Relaxed crystal structures

AgGaSnTe4 (I-4), relaxed in r2SCAN+rVV10:
{"group": "I-4", "cell": {"a": 6.247, "c": 11.857}, "sites": [["Ag", "2a", 0, 0, 0], ["Ga", "2c", 0, 0.5, 0.25], ["Sn", "2b", 0, 0, 0.5], ["Te", "8g", 0.2381, 0.2616, 0.6421]]}
